Relaxed structures from a DFT study of an O vacancy near the interface of amorphous Al2O3 on amorphous In3GaZn2O8

They can include metastable forms and reference structures, such as a clean host or a free molecule. Learned potentials proposed many of the starting structures, and made any amorphous part.

A reaction's end (Al52Ga10H2In30O157Zn20, charge +2), relaxed in r2SCAN:
271
Lattice="11 0 0 0 11 0 0 0 26.1985" pbc="T T T"
O 0.337 10.076 0.214
O 7.546 9.481 0.255
In 8.258 3.515 0.388
In 2.579 3.759 0.635
O 5.564 7.17 0.633
Zn 6.912 0.243 0.764
Zn 3.604 0.344 0.761
O 9.257 5.166 1.016
Ga 5.755 5.282 1.04
O 6.001 3.21 1.142
In 3.488 7.453 1.09
In 9.41 9.116 1.06
O 1.337 7.747 1.166
O 3.88 5.22 1.429
In 0.106 6.048 1.4
Zn 0.079 2.452 1.592
O 9.218 2.222 1.684
O 3.304 9.672 1.72
O 3.333 2.044 1.909
Zn 1.37 9.716 1.944
O 1.09 3.968 2.283
O 5.866 0.11 2.425
O 9.478 7.499 2.402
O 0.904 0.81 2.523
O 8.899 10.506 2.583
Zn 8.494 5.727 2.705
In 5.366 2.132 2.766
O 6.56 5.626 2.759
O 3.985 7.262 3.16
Ga 10.386 0.128 3.447
Zn 4.152 5.18 3.422
Ga 2.362 1.56 3.45
Zn 8.921 2.749 3.492
In 4.337 9.463 3.529
O 0.603 6.508 3.612
O 0.285 9.465 3.646
O 7.213 1.999 3.882
O 9.49 4.51 4.014
Ga 10.246 7.75 4.098
In 7.317 10.708 4.079
O 4.723 3.506 4.22
Zn 2.343 7.117 4.233
O 6.189 8.936 4.231
O 3.501 0.331 4.264
In 0.696 4.435 4.316
In 6.468 6.893 4.536
O 10.09 1.507 4.58
O 1.819 2.568 4.905
O 2.7 5.299 4.862
O 8.595 7.139 5.008
O 2.972 8.7 5.189
Zn 1.232 9.527 5.372
In 6.363 2.881 5.575
O 6.913 4.978 5.666
O 8.788 10.197 5.656
O 6.32 0.539 5.836
O 10.904 8.116 5.898
Zn 4.303 0.53 5.98
In 9.007 4.994 6.046
In 3.194 3.856 6.191
O 0.148 4.828 6.317
O 5.27 6.908 6.274
In 9.246 1.087 6.449
Zn 1.263 1.562 6.534
O 4.587 2.358 6.647
O 8.141 2.928 6.783
In 8.951 8.399 6.807
O 1.357 10.633 6.917
Zn 0.44 6.561 7.03
In 3.897 8.174 7.013
Zn 5.913 5.412 7.292
O 10.7 1.959 7.524
O 4.452 10.228 7.498
O 9.397 6.427 7.656
In 6.573 10.76 7.731
O 2.193 2.799 7.777
O 1.839 7.736 7.867
O 7.253 8.789 7.975
O 4.229 4.682 8.076
Ga 1.015 9.452 8.251
O 8.412 0.551 8.367
In 4.056 2.477 8.717
O 10.258 9.167 8.805
In 7.771 2.703 8.873
O 5.968 1.506 8.98
O 6.854 4.821 8.953
In 0.439 2.99 9.123
O 4.461 7.965 9.127
Zn 8.743 5.509 9.227
In 4.069 10.053 9.587
O 9.467 3.766 9.716
In 6.582 7.907 9.697
Zn 2.293 7.462 9.793
O 1.969 9.579 9.887
O 3.4 0.931 9.996
In 4.842 5.172 10.034
In 9.353 0.065 10.137
Ga 10.16 8.041 10.327
O 10.977 1.27 10.36
O 1.871 3.783 10.414
O 8.527 7.135 10.367
O 6.069 9.874 10.489
O 0.533 6.895 10.604
Zn 1.643 0.434 10.691
O 4.649 3.212 10.718
O 7.963 1.615 10.884
Zn 5.959 1.599 11.009
O 3.238 6.334 11.028
O 6.043 6.465 11.224
H 6.031 9.527 11.438
O 9.848 9.506 11.49
Ga 3.025 2.887 11.65
In 9.215 2.926 11.881
In 1.387 5.351 11.854
Zn 7.941 6.337 12.114
O 2.135 1.417 12.329
O 10.841 3.992 12.417
H 3.479 10.077 12.445
In 4.518 7.112 12.502
O 7.936 4.509 12.579
O 5.231 1.297 12.766
O 2.997 4.283 12.843
O 5.767 8.753 12.806
O 10.002 1.409 13.291
Ga 9.834 9.028 13.285
Zn 5.046 10.485 13.285
O 8.499 7.72 13.374
Ga 0.823 1.482 13.592
O 0.524 8.393 13.71
In 2.33 9.454 13.681
O 0.838 5.706 13.983
O 3.279 7.532 14.004
Al 10.917 4.248 14.15
O 5.659 3.958 14.242
Ga 5.881 2.119 14.268
Al 7.519 4.256 14.285
O 7.691 2.45 14.466
Zn 3.787 4.423 14.505
In 7.028 8.588 14.587
O 1.24 10.995 14.591
O 0.93 2.929 14.723
O 9.332 9.963 14.809
O 6.281 10.538 14.772
Al 0.672 7.112 14.944
O 9.386 4.555 14.979
In 9.124 1.109 15.226
O 7.231 5.762 15.332
O 2.997 9.41 15.703
O 10.113 7.303 15.805
O 3.992 5.822 15.935
Al 3.566 7.666 15.899
O 5.551 7.729 15.928
O 5.226 1.638 15.98
Al 8.911 6 15.956
O 1.84 6.922 16.218
O 2.985 3.575 16.279
Al 9.696 9.009 16.31
Al 1.772 10.57 16.29
Al 6.12 0.14 16.409
Al 5.724 5.9 16.399
Al 1.181 2.679 16.499
O 8.006 8.524 16.605
O 10.356 2.115 16.672
Al 2.296 5.238 16.716
O 7.826 0.434 16.822
O 2.029 1.193 16.88
O 0.226 9.758 16.935
Al 4.501 2.924 17.007
O 0.602 4.361 17.004
O 5.703 4.23 17.225
Al 9.748 3.617 17.422
O 5.432 9.877 17.417
O 8.849 5.195 17.517
Al 6.484 8.318 17.501
O 8.009 2.925 17.835
O 3.787 7.793 17.864
O 6.58 6.463 17.956
Al 7.23 4.495 18.122
O 2.538 10.295 18.197
Al 7.894 1.278 18.378
Al 4.029 9.441 18.378
O 4.152 2.089 18.485
O 2.497 5.343 18.46
Al 2.49 1.175 18.732
Al 0.78 9.665 18.681
O 1.386 2.629 18.805
Al 2.658 7.002 18.973
O 6.419 0.658 19.144
Al 1.074 4.418 19.135
O 10.164 3.543 19.2
O 1.282 8.05 19.171
O 6.783 8.599 19.25
O 10.105 9.145 19.284
O 9.299 0.941 19.392
O 10.998 5.804 19.454
O 0.76 0.261 19.561
Al 10.853 1.903 19.567
Al 7.172 6.869 19.699
O 7.466 4.801 19.868
Al 10.621 7.491 19.928
Al 5.031 1.601 19.986
Al 9.393 5.094 19.981
O 8.882 6.865 20.047
O 4.483 9.408 20.15
Al 6.335 10.045 20.301
Al 9.439 10.405 20.282
O 3.305 0.923 20.413
O 3.389 6.831 20.559
O 1.808 4.359 20.913
O 5.89 6.446 20.871
O 5.886 2.889 20.965
O 7.927 10.27 21.076
O 0.411 1.951 21.291
Al 6.099 4.692 21.323
Al 4.787 7.817 21.306
O 5.532 0.422 21.384
Al 0.922 0.235 21.483
O 2.036 9.86 21.549
Al 3.749 10.525 21.495
O 9.809 4.676 21.645
O 0.112 7.471 21.639
Al 2.912 5.546 21.661
O 10.375 10.451 21.751
O 6.128 8.841 21.968
Al 1.351 3.136 22.105
O 4.333 4.621 22.21
Al 6.482 1.727 22.297
Al 1.665 8.196 22.399
Al 0.082 5.794 22.542
O 3.59 8.315 22.592
O 8.146 2.314 22.684
Al 7.523 9.606 22.661
O 7.154 4.887 22.823
O 1.855 6.35 22.819
O 2.743 2.448 23.01
Al 8.786 4.111 22.979
O 0.624 4.092 23.342
O 3.951 10.945 23.3
O 0.992 0.458 23.439
Al 10.41 10.018 23.441
Al 4.12 3.438 23.513
O 8.941 8.919 23.478
O 7.004 0.111 23.572
O 5.564 2.422 23.683
O 9.794 5.902 23.793
Al 2.626 0.896 23.89
O 0.713 8.841 23.87
O 4.968 6.455 24.094
Al 6.519 5.782 24.234
Al 4.105 7.925 24.214
Al 8.512 1.507 24.25
Al 5.382 10.816 24.345
Al 9.212 7.396 24.425
O 9.804 0.333 24.582
O 9.32 3.37 24.599
O 7.519 7.13 24.849
O 5.348 9.114 24.826
Al 0.046 3.879 24.966
O 3.994 3.412 25.298
Al 0.507 0.622 25.361
O 2.783 8.052 25.351
O 2.326 0.63 25.565
O 7.437 1.795 25.648
Al 5.673 2.61 25.579
O 6.577 4.616 25.568
Al 0.996 8.422 25.624
O 5.168 0.782 25.827
O 0.452 2.354 25.844
O 10.244 7.768 25.806
Al 6.515 8.225 25.829
O 1.011 4.968 25.978

A reaction's end (Al52Ga10H2In30O157Zn20, charge +2), relaxed in r2SCAN:
271
Lattice="11 0 0 0 11 0 0 0 26.1985" pbc="T T T"
O 0.332 10.081 0.225
O 7.542 9.484 0.264
In 8.255 3.518 0.388
In 2.572 3.776 0.627
O 5.562 7.174 0.62
Zn 6.894 0.238 0.784
Zn 3.586 0.366 0.767
O 9.258 5.176 1.008
Ga 5.751 5.287 1.027
O 5.992 3.216 1.142
In 3.492 7.471 1.093
In 9.4 9.12 1.083
O 1.339 7.749 1.174
O 3.875 5.234 1.42
In 0.106 6.055 1.412
Zn 0.069 2.495 1.6
O 9.211 2.251 1.715
O 3.288 9.691 1.727
O 3.311 2.07 1.914
Zn 1.356 9.719 1.954
O 1.07 4.024 2.288
O 5.846 0.139 2.438
O 9.456 7.513 2.435
O 0.885 0.848 2.531
O 8.881 10.523 2.602
O 6.558 5.64 2.74
Zn 8.49 5.734 2.695
In 5.351 2.157 2.776
O 3.985 7.283 3.163
Ga 10.374 0.161 3.446
Zn 4.139 5.199 3.409
Ga 2.345 1.586 3.462
Zn 8.904 2.772 3.524
In 4.326 9.493 3.536
O 0.58 6.556 3.653
O 0.267 9.492 3.651
O 7.194 2.015 3.904
O 9.477 4.539 4.025
Ga 10.211 7.786 4.143
In 7.304 10.741 4.113
O 4.704 3.53 4.224
Zn 2.337 7.152 4.241
O 6.193 8.966 4.186
O 3.484 0.357 4.271
In 0.672 4.479 4.331
In 6.464 6.929 4.498
O 10.061 1.511 4.612
O 2.682 5.329 4.836
O 1.786 2.599 4.914
O 8.569 7.178 5.056
O 2.986 8.716 5.213
Zn 1.237 9.539 5.36
In 6.348 2.892 5.601
O 6.891 4.993 5.614
O 8.725 10.21 5.729
O 6.301 0.56 5.88
O 10.862 8.181 5.945
Zn 4.282 0.533 5.996
In 8.975 5.041 6.055
In 3.182 3.89 6.158
O 0.117 4.855 6.347
O 5.359 7.042 6.29
In 9.231 1.107 6.486
Zn 1.257 1.602 6.561
O 4.541 2.376 6.633
O 8.159 2.973 6.779
In 8.867 8.434 6.899
O 1.373 10.669 6.884
Zn 0.405 6.607 7.039
In 3.915 8.212 7.063
Zn 5.945 5.493 7.237
O 4.415 10.271 7.526
O 10.714 1.855 7.638
O 9.371 6.473 7.684
O 2.155 2.898 7.79
In 6.543 10.785 7.799
O 1.825 7.774 7.877
O 4.211 4.775 7.953
O 7.262 8.873 8.242
Ga 0.976 9.482 8.197
O 8.383 0.631 8.397
In 4.051 2.558 8.69
O 10.23 9.247 8.82
O 5.948 1.595 8.944
In 7.75 2.773 8.882
O 6.843 4.823 8.874
In 0.391 3.116 9.097
O 4.458 8.028 9.194
Zn 8.631 5.617 9.252
In 4.009 10.127 9.621
O 9.445 3.861 9.723
Zn 2.257 7.568 9.817
O 1.905 9.684 9.839
In 4.832 5.346 9.861
O 3.338 1.047 9.982
In 9.377 0.134 10.129
In 6.499 8.215 10.104
Ga 10.094 8.12 10.343
O 1.783 3.922 10.438
O 8.469 7.219 10.431
Zn 1.593 0.564 10.52
O 10.951 1.422 10.494
O 4.655 3.373 10.619
O 0.484 7 10.63
O 5.863 10.191 10.646
Zn 5.957 1.424 10.931
O 7.967 1.646 10.897
O 3.172 6.374 10.974
O 6.029 6.389 11.207
O 9.824 9.577 11.519
Ga 3.084 3.222 11.555
In 9.248 2.942 11.873
In 1.296 5.486 11.886
Zn 7.93 6.33 12.144
H 3.358 9.945 12.229
O 2.321 1.65 12.399
O 10.887 3.969 12.456
O 7.976 4.506 12.617
In 4.469 6.769 12.588
H 3.136 1.19 12.701
O 5.126 1.202 12.699
O 3.127 4.548 12.837
O 5.783 8.402 12.85
Zn 5.488 10.282 12.755
O 10.061 1.419 13.315
Ga 9.881 9.025 13.301
O 8.577 7.689 13.404
In 2.467 9.351 13.631
Ga 0.847 1.481 13.66
O 0.573 8.399 13.745
O 0.798 5.712 14.003
O 3.259 7.423 14.043
Ga 5.866 1.996 14.188
O 5.644 3.853 14.214
Al 10.928 4.224 14.192
Al 7.497 4.181 14.288
O 7.677 2.368 14.396
O 1.435 10.992 14.501
Zn 3.789 4.32 14.572
In 7.012 8.467 14.575
O 6.371 10.485 14.606
O 1.007 2.938 14.746
O 9.42 9.966 14.829
O 9.396 4.467 15.041
Al 0.702 7.116 14.979
In 9.115 1.074 15.222
O 7.232 5.694 15.333
O 3.031 9.344 15.688
O 10.131 7.262 15.831
O 5.227 1.552 15.92
Al 3.582 7.608 15.916
O 4.007 5.764 15.97
Al 8.921 5.956 15.962
O 5.561 7.664 15.954
Al 1.826 10.522 16.245
Al 6.137 0.042 16.264
O 3.02 3.521 16.303
O 1.856 6.877 16.258
Al 9.718 8.976 16.308
Al 5.736 5.848 16.427
Al 1.208 2.643 16.548
O 8.019 8.486 16.583
O 10.379 2.081 16.654
Al 2.321 5.197 16.743
O 7.805 0.392 16.787
O 2.047 1.138 16.859
O 0.275 9.721 16.899
Al 4.547 2.837 16.989
O 0.626 4.335 17.004
O 5.729 4.162 17.222
Al 9.756 3.585 17.397
O 5.464 9.841 17.363
O 8.858 5.161 17.533
Al 6.505 8.278 17.493
O 8.028 2.875 17.818
O 3.816 7.758 17.876
O 6.596 6.413 17.966
Al 7.249 4.443 18.132
O 2.575 10.254 18.186
Al 7.883 1.221 18.351
Al 4.073 9.412 18.361
O 4.177 2.016 18.468
O 2.517 5.307 18.482
Al 2.507 1.119 18.719
Al 0.809 9.63 18.651
O 1.401 2.592 18.754
Al 2.675 6.975 18.977
Al 1.082 4.385 19.134
O 6.436 0.61 19.168
O 10.182 3.509 19.184
O 1.296 8.018 19.164
O 6.795 8.568 19.24
O 10.12 9.115 19.249
O 9.31 0.892 19.352
O 0.784 0.23 19.529
Al 10.86 1.863 19.532
O 0.009 5.772 19.455
Al 7.183 6.837 19.698
O 7.479 4.755 19.876
Al 10.634 7.463 19.915
Al 5.04 1.556 19.987
Al 9.404 5.063 19.973
O 8.893 6.836 20.037
O 4.504 9.383 20.142
Al 6.349 10.014 20.304
Al 9.446 10.364 20.262
O 3.309 0.892 20.414
O 3.399 6.806 20.567
O 1.814 4.322 20.908
O 5.9 6.416 20.867
O 5.882 2.857 20.963
O 7.943 10.239 21.076
O 0.425 1.923 21.258
Al 6.102 4.661 21.322
Al 4.8 7.788 21.311
O 5.535 0.388 21.397
Al 0.937 0.208 21.451
O 2.042 9.832 21.541
Al 3.758 10.489 21.499
O 9.807 4.658 21.647
O 0.119 7.451 21.629
Al 2.915 5.516 21.657
O 10.392 10.425 21.726
O 6.146 8.81 21.967
Al 1.345 3.106 22.101
O 4.337 4.596 22.209
Al 6.478 1.702 22.297
Al 1.669 8.174 22.395
Al 0.084 5.778 22.54
O 3.599 8.309 22.588
O 8.143 2.289 22.682
Al 7.534 9.588 22.666
O 7.156 4.865 22.822
O 1.861 6.327 22.813
O 2.739 2.424 23.008
Al 8.777 4.071 22.965
O 0.62 4.067 23.335
O 3.945 10.926 23.306
O 0.981 0.435 23.427
Al 10.432 10.024 23.429
Al 4.117 3.413 23.511
O 8.96 8.919 23.482
O 7.009 0.097 23.578
O 5.562 2.397 23.686
O 9.825 5.904 23.808
Al 2.613 0.872 23.884
O 0.716 8.823 23.87
O 4.979 6.456 24.076
Al 6.528 5.778 24.226
Al 4.111 7.922 24.213
Al 8.497 1.484 24.256
Al 5.38 10.814 24.349
Al 9.23 7.398 24.432
O 9.805 0.33 24.58
O 9.308 3.367 24.595
O 7.529 7.129 24.842
O 5.354 9.111 24.823
Al 0.031 3.891 24.96
O 3.994 3.409 25.295
Al 0.493 0.63 25.375
O 2.786 8.054 25.352
O 2.311 0.637 25.563
Al 5.668 2.603 25.584
O 6.579 4.617 25.565
Al 0.995 8.422 25.629
O 7.433 1.789 25.659
O 5.159 0.777 25.833
O 10.242 7.774 25.827
Al 6.524 8.224 25.823
O 0.431 2.364 25.852
O 1.006 4.975 25.971

A reaction's end (Al52Ga10H2In30O157Zn20, charge +2), relaxed in HSE06:
271
Lattice="11 0 0 0 11 0 0 0 26.1985" pbc="T T T"
O 0.332 10.061 0.237
O 7.562 9.48 0.253
In 8.273 3.512 0.383
In 2.627 3.788 0.64
O 5.564 7.202 0.589
Zn 6.887 0.228 0.732
Zn 3.606 0.366 0.777
O 9.316 5.133 1.016
Ga 5.789 5.327 0.998
O 6.038 3.236 1.093
In 3.522 7.498 1.097
In 9.401 9.091 1.072
O 1.365 7.722 1.153
O 3.921 5.245 1.417
In 0.144 6.034 1.394
Zn 0.108 2.5 1.582
O 9.247 2.248 1.698
O 3.307 9.691 1.765
O 3.33 2.067 1.93
Zn 1.376 9.693 1.95
O 1.11 4.032 2.287
O 5.856 0.197 2.385
O 9.522 7.495 2.406
O 0.913 0.874 2.543
O 8.917 10.458 2.645
In 5.413 2.186 2.713
O 6.616 5.687 2.69
Zn 8.553 5.706 2.697
O 3.996 7.288 3.166
Ga 10.426 0.133 3.409
Zn 4.154 5.151 3.405
Ga 2.373 1.606 3.496
Zn 8.961 2.725 3.522
In 4.277 9.475 3.609
O 0.604 6.549 3.652
O 0.333 9.485 3.673
O 7.234 2.025 3.884
O 9.524 4.497 4.034
O 6.21 9.012 4.021
Ga 10.254 7.791 4.123
In 7.274 10.802 4.065
O 4.75 3.477 4.156
Zn 2.356 7.114 4.233
In 0.716 4.484 4.327
O 3.364 0.288 4.361
In 6.527 6.997 4.409
O 10.048 1.405 4.627
O 2.735 5.294 4.826
O 1.815 2.633 4.947
O 8.603 7.197 4.99
O 2.982 8.623 5.296
Zn 1.276 9.542 5.434
In 6.321 2.942 5.543
O 6.898 5.026 5.539
O 6.164 0.654 5.785
O 8.422 10.259 5.938
Zn 4.231 0.609 6.046
In 8.988 4.994 6.034
O 10.793 8.248 5.952
O 0.156 4.948 6.309
O 5.718 7.343 6.303
In 3.093 4.041 6.369
In 9.261 1.142 6.509
Zn 1.268 1.675 6.595
O 4.548 2.564 6.717
O 8.107 2.973 6.735
In 8.785 8.369 6.859
O 1.237 10.736 6.935
Zn 0.357 6.679 7.045
Zn 6.008 5.635 7.15
In 3.941 7.976 7.073
O 10.679 2.201 7.472
O 4.471 10.207 7.485
In 6.661 10.712 7.564
O 4.019 5.51 7.667
O 9.276 6.424 7.661
O 2.213 2.888 7.933
O 1.757 7.829 7.911
O 7.346 8.922 8.347
Ga 0.95 9.54 8.268
O 8.425 0.688 8.397
In 4.09 2.325 8.749
In 7.685 2.756 8.83
O 6.705 4.773 8.763
O 6.005 1.465 8.944
O 10.212 9.27 8.884
In 0.313 3.091 9.171
Zn 8.5 5.557 9.234
O 4.508 7.946 9.155
In 4.036 9.991 9.527
In 4.574 5.495 9.686
O 9.301 3.795 9.772
Zn 2.039 7.617 9.87
O 1.933 9.683 9.883
In 9.429 0.108 10.115
O 3.538 0.878 10.088
In 6.479 8.123 10.072
O 0.073 1.296 10.319
O 4.367 3.546 10.409
O 8.378 7.142 10.442
Ga 9.948 8.121 10.36
O 1.585 4.055 10.469
Zn 1.764 0.582 10.73
O 0.324 7.014 10.668
Zn 6.156 0.968 10.845
O 5.78 10 10.813
O 8.022 1.5 10.981
O 3.01 6.458 10.983
O 5.875 6.324 11.101
Ga 2.92 3.318 11.532
O 9.712 9.551 11.552
In 1.143 5.552 11.913
In 9.128 2.94 11.952
Zn 7.757 6.339 12.183
O 2.33 1.732 12.338
H 3.504 9.962 12.401
O 10.752 4.019 12.479
H 4.224 1.303 12.57
In 4.363 6.619 12.585
O 5.187 1.162 12.693
O 7.872 4.506 12.663
O 3.173 4.636 12.828
Zn 5.349 9.984 12.831
O 5.812 8.11 12.961
O 10.129 1.46 13.329
Ga 9.85 8.987 13.319
O 8.574 7.637 13.445
Ga 0.959 1.527 13.594
In 2.441 9.35 13.697
O 0.556 8.387 13.76
O 0.759 5.696 14.02
O 3.233 7.434 14.059
Al 10.891 4.2 14.211
Ga 5.896 1.959 14.264
O 5.623 3.784 14.289
Al 7.471 4.16 14.336
O 7.696 2.326 14.361
O 1.425 0.006 14.509
Zn 3.751 4.269 14.585
In 7.015 8.379 14.632
O 6.276 10.401 14.587
O 1.024 2.96 14.746
O 9.405 9.947 14.841
Al 0.693 7.102 14.996
O 9.367 4.436 15.08
In 9.181 1.06 15.199
O 7.216 5.664 15.38
O 3.007 9.331 15.736
O 5.222 1.5 15.945
O 10.118 7.246 15.852
Al 3.562 7.585 15.924
O 3.993 5.739 15.975
Al 8.912 5.936 15.99
O 5.548 7.629 16.005
O 3.023 3.496 16.319
O 1.843 6.846 16.271
Al 9.709 8.962 16.32
Al 1.804 10.525 16.255
Al 6.134 10.98 16.261
Al 1.203 2.633 16.541
Al 5.71 5.822 16.465
O 10.381 2.078 16.644
O 8.007 8.471 16.605
O 7.799 0.392 16.74
Al 2.32 5.177 16.762
O 2.036 1.132 16.878
O 0.261 9.713 16.909
Al 4.545 2.81 17.009
O 0.631 4.316 17.02
O 5.721 4.136 17.25
Al 9.757 3.571 17.404
O 5.464 9.81 17.381
Al 6.491 8.243 17.522
O 8.866 5.149 17.561
O 8.029 2.865 17.81
O 3.8 7.739 17.888
O 6.596 6.38 17.991
Al 7.251 4.429 18.146
O 2.566 10.249 18.204
Al 7.884 1.203 18.322
Al 4.057 9.394 18.361
O 4.174 1.992 18.481
O 2.516 5.29 18.497
Al 2.504 1.108 18.735
Al 0.808 9.617 18.66
O 1.4 2.578 18.777
Al 2.667 6.957 18.991
Al 1.081 4.367 19.144
O 6.444 0.597 19.154
O 10.182 3.494 19.188
O 1.293 8.005 19.17
O 9.313 0.878 19.325
O 6.788 8.535 19.255
O 10.123 9.1 19.255
O 0.775 0.217 19.539
Al 10.861 1.852 19.54
O 0.015 5.758 19.459
Al 7.187 6.81 19.717
O 7.484 4.741 19.887
Al 10.635 7.449 19.919
Al 5.048 1.535 19.992
Al 9.409 5.051 19.968
O 8.898 6.819 20.037
O 4.504 9.372 20.138
Al 6.35 9.998 20.3
Al 9.457 10.363 20.253
O 3.309 0.877 20.424
O 3.406 6.794 20.574
O 1.819 4.317 20.919
O 5.903 6.397 20.881
O 5.888 2.842 20.966
O 7.95 10.23 21.055
O 0.432 1.913 21.263
Al 6.109 4.643 21.334
Al 4.809 7.778 21.311
O 5.546 0.377 21.386
Al 0.943 0.199 21.451
O 2.039 9.82 21.538
Al 3.757 10.469 21.493
O 9.823 4.648 21.638
O 0.124 7.44 21.629
Al 2.921 5.508 21.667
O 10.391 10.429 21.722
O 6.155 8.809 21.953
Al 1.348 3.1 22.104
O 4.339 4.582 22.22
Al 6.503 1.69 22.295
Al 1.671 8.166 22.391
Al 0.089 5.769 22.528
O 3.604 8.315 22.579
Al 7.542 9.594 22.648
O 8.157 2.308 22.685
O 7.166 4.866 22.823
O 1.863 6.325 22.812
O 2.732 2.42 23.027
Al 8.802 4.109 22.979
O 0.623 4.067 23.333
O 3.947 10.928 23.287
O 0.988 0.42 23.424
Al 10.44 10.024 23.422
O 7.014 0.102 23.547
Al 4.124 3.394 23.51
O 8.967 8.926 23.464
O 5.568 2.381 23.675
O 9.798 5.898 23.771
Al 2.615 0.857 23.882
O 0.72 8.818 23.866
O 4.999 6.485 24.052
Al 8.544 1.52 24.248
Al 6.541 5.801 24.209
Al 4.123 7.942 24.206
Al 5.389 10.834 24.314
Al 9.242 7.403 24.405
O 9.819 0.328 24.573
O 9.338 3.361 24.597
O 7.541 7.153 24.818
O 5.369 9.136 24.801
Al 0.07 3.848 24.963
O 4.021 3.407 25.293
Al 0.507 0.599 25.373
O 2.807 8.07 25.354
O 2.324 0.59 25.558
O 7.452 1.797 25.631
Al 5.691 2.595 25.56
O 6.621 4.664 25.559
Al 1.007 8.415 25.621
O 5.169 0.781 25.809
O 0.454 2.327 25.839
O 10.255 7.767 25.802
Al 6.533 8.241 25.791
O 1.042 4.93 25.971
